Relaxed crystal structures

SCl2 (P212121), relaxed in r2SCAN+D4:
{"group": "P2_12_12_1", "cell": {"a": 4.014, "b": 9.162, "c": 17.018}, "sites": [["S", "4a", 0.1263, 0.2093, 0.3552], ["S", "4a", 0.2308, 0.3029, 0.8095], ["Cl", "4a", 0.02, 0.5221, 0.092], ["Cl", "4a", 0.0291, 0.2964, 0.92], ["Cl", "4a", 0.0592, 0.496, 0.767], ["Cl", "4a", 0.0685, 0.8639, 0.0743]]}

SCl4 (I-43m), relaxed in PBE+D3:
{"group": "I-43m", "cell": {"a": 10.168}, "sites": [["S", "8c", 0.1404, 0.1404, 0.1404], ["Cl", "8c", 0.8767, 0.8767, 0.8767], ["Cl", "24g", 0.1269, 0.1269, 0.3459]]}

C2NS2Cl3 (P21/m), relaxed in r2SCAN+D4:
{"group": "P2_1/m", "cell": {"a": 6.455, "b": 6.593, "c": 8.075, "beta": 93.59}, "sites": [["S", "2e", 0.0054, 0.25, 0.1152], ["S", "2e", 0.2384, 0.25, 0.9566], ["C", "2e", 0.1757, 0.25, 0.2828], ["C", "2e", 0.3879, 0.25, 0.2471], ["N", "2e", 0.4326, 0.25, 0.0918], ["Cl", "2e", 0.0924, 0.25, 0.475], ["Cl", "2e", 0.5777, 0.25, 0.4032], ["Cl", "2e", 0.8258, 0.25, 0.7835]]}

SICl3 (I-43m), relaxed in r2SCAN+D4:
{"group": "I-43m", "cell": {"a": 10.964}, "sites": [["S", "8c", 0.1414, 0.1414, 0.1414], ["I", "8c", 0.8736, 0.8736, 0.8736], ["Cl", "24g", 0.1311, 0.1311, 0.3351]]}

C2NS2Cl3 (P-1), relaxed in r2SCAN+D4:
{"group": "P-1", "cell": {"a": 5.984, "b": 4.836, "c": 12.267, "alpha": 77.39, "beta": 81.23, "gamma": 101.13}, "sites": [["S", "2i", 0.6108, 0.3229, 0.131], ["S", "2i", 0.8814, 0.1118, 0.1259], ["C", "2i", 0.6193, 0.3487, 0.2649], ["C", "2i", 0.7877, 0.2236, 0.3136], ["N", "2i", 0.9184, 0.1001, 0.254], ["Cl", "2i", 0.4363, 0.5022, 0.3372], ["Cl", "2i", 0.8212, 0.2311, 0.4494], ["Cl", "2i", 0.7751, 0.2087, 0.9006]]}

C2NS2Cl3 (P-1), relaxed in r2SCAN+D4:
{"group": "P-1", "cell": {"a": 5.182, "b": 6.993, "c": 9.978, "alpha": 87.42, "beta": 77.64, "gamma": 69.41}, "sites": [["C", "2i", 0.1662, 0.1531, 0.2525], ["C", "2i", 0.2773, 0.2773, 0.1589], ["N", "2i", 0.384, 0.3975, 0.2065], ["S", "2i", 0.1933, 0.1758, 0.4155], ["S", "2i", 0.3796, 0.3957, 0.3677], ["Cl", "2i", 0.023, 0.9891, 0.2099], ["Cl", "2i", 0.2799, 0.2711, 0.988], ["Cl", "2i", 0.3454, 0.3197, 0.662]]}

C3HS2Cl3 (P-1), relaxed in r2SCAN+D4:
{"group": "P-1", "cell": {"a": 5.021, "b": 7.309, "c": 10.296, "alpha": 90.63, "beta": 72.89, "gamma": 72.83}, "sites": [["C", "2i", 0.1815, 0.1468, 0.2646], ["C", "2i", 0.2773, 0.2659, 0.1691], ["C", "2i", 0.3913, 0.3955, 0.2136], ["H", "2i", 0.4731, 0.4979, 0.1522], ["S", "2i", 0.2181, 0.179, 0.4207], ["S", "2i", 0.4037, 0.3999, 0.3751], ["Cl", "2i", 0.0283, 0.9797, 0.2362], ["Cl", "2i", 0.2485, 0.2576, 0.0076], ["Cl", "2i", 0.336, 0.3191, 0.6806]]}

C3S2Cl3F (P-1), relaxed in r2SCAN+D4:
{"group": "P-1", "cell": {"a": 4.939, "b": 7.503, "c": 10.434, "alpha": 94.27, "beta": 71.71, "gamma": 73.63}, "sites": [["C", "2i", 0.1739, 0.1296, 0.2684], ["C", "2i", 0.2424, 0.2465, 0.1748], ["C", "2i", 0.3517, 0.383, 0.217], ["F", "2i", 0.4194, 0.5013, 0.1377], ["S", "2i", 0.2291, 0.1697, 0.4184], ["S", "2i", 0.3965, 0.3963, 0.3733], ["Cl", "2i", 0.0314, 0.9561, 0.2428], ["Cl", "2i", 0.1891, 0.2342, 0.0214], ["Cl", "2i", 0.3562, 0.3285, 0.6705]]}

C3S2Cl4 (P-1), relaxed in r2SCAN+D4:
{"group": "P-1", "cell": {"a": 4.931, "b": 7.589, "c": 11.323, "alpha": 94.09, "beta": 82.08, "gamma": 71.5}, "sites": [["C", "2i", 0.1013, 0.1286, 0.2922], ["C", "2i", 0.1685, 0.2291, 0.2013], ["C", "2i", 0.2843, 0.3662, 0.2356], ["S", "2i", 0.1797, 0.18, 0.4288], ["S", "2i", 0.3421, 0.3894, 0.3809], ["Cl", "2i", 0.3641, 0.5066, 0.1383], ["Cl", "2i", 0.9456, 0.9619, 0.2762], ["Cl", "2i", 0.1116, 0.1876, 0.0582], ["Cl", "2i", 0.3938, 0.3235, 0.637]]}

C2NS2Cl3 (P-1), relaxed in r2SCAN+D4:
{"group": "P-1", "cell": {"a": 5.003, "b": 7.611, "c": 9.517, "alpha": 107.47, "beta": 85.6, "gamma": 70.96}, "sites": [["C", "2i", 0.1127, 0.0652, 0.2497], ["N", "2i", 0.1672, 0.1254, 0.1387], ["C", "2i", 0.2791, 0.2638, 0.1752], ["S", "2i", 0.19, 0.1606, 0.4205], ["S", "2i", 0.3501, 0.3486, 0.3531], ["Cl", "2i", 0.3519, 0.3553, 0.0429], ["Cl", "2i", 0.9633, 0.8915, 0.2267], ["Cl", "2i", 0.389, 0.3862, 0.6864]]}

C2NS2Cl3 (P-1), relaxed in PBE+D3:
{"group": "P-1", "cell": {"a": 4.993, "b": 7.611, "c": 9.645, "alpha": 107.49, "beta": 86.19, "gamma": 71.73}, "sites": [["C", "2i", 0.1093, 0.0695, 0.2532], ["N", "2i", 0.1667, 0.129, 0.143], ["C", "2i", 0.2824, 0.2677, 0.1778], ["S", "2i", 0.1872, 0.1661, 0.4226], ["S", "2i", 0.3563, 0.357, 0.3546], ["Cl", "2i", 0.3568, 0.3547, 0.0436], ["Cl", "2i", 0.9561, 0.8945, 0.228], ["Cl", "2i", 0.3996, 0.3942, 0.6889]]}

C2NS2Cl3 (P-1), relaxed in r2SCAN+D3:
{"group": "P-1", "cell": {"a": 4.988, "b": 7.611, "c": 9.502, "alpha": 107.46, "beta": 85.42, "gamma": 70.82}, "sites": [["C", "2i", 0.1114, 0.0645, 0.2493], ["N", "2i", 0.166, 0.1252, 0.1382], ["C", "2i", 0.2779, 0.2636, 0.1748], ["S", "2i", 0.1887, 0.1597, 0.4204], ["S", "2i", 0.3485, 0.3479, 0.353], ["Cl", "2i", 0.3512, 0.3557, 0.0426], ["Cl", "2i", 0.9622, 0.8909, 0.2265], ["Cl", "2i", 0.3903, 0.3842, 0.6858]]}
